Relaxed structures: P63/mmc TaS2(0001) on P63/mmc WS2(0001)

1 cell of TaS2(0001) on 1 of WS2(0001), with [1-210] along [11-20]; the film is strained by −4.7% and −4.7% in the plane and +3.3% along its normal. The learned potential PET-MAD placed the film on the substrate, for up to three pairs of terminations. DFT then relaxed up to 6 Å on each side of the interface, with the rest of the substrate held and the rest of the film rigid, and the same atoms of each slab alone.

The interface (12 S, 2 Ta and 4 W atoms), relaxed in r2SCAN+rVV10:
18
Lattice="3.1674 0 0 -1.5837 2.7431 0 0 0 48" pbc="T T F"
S 1.585 0.913 7.005
W -0.001 1.827 8.567
S 1.584 0.914 10.129
S 0 1.829 13.182
W 1.584 0.914 14.744
S 0 1.829 16.306
S 1.584 0.914 19.392
W 0 1.829 20.953
S 1.584 0.914 22.515
S -0.002 0.02 25.549
W -0.002 1.849 27.109
S -0.002 0.021 28.667
S 1.583 0.953 31.634
Ta -0.004 1.87 33.235
S 1.582 0.954 34.837
S -0.001 0.055 37.789
Ta -0.001 1.881 39.388
S -0.001 0.052 40.997

The strained slab of P63/mmc TaS2(0001) alone (4 S and 2 Ta atoms), relaxed in r2SCAN+rVV10:
6
Lattice="3.1674 0 0 -1.5837 2.7431 0 0 0 23.04" pbc="T T F"
S 1.578 0.982 6.81
Ta -0.006 1.896 8.418
S 1.58 0.984 10.017
S -0.005 0.069 13.022
Ta -0.005 1.895 14.621
S -0.005 0.066 16.23
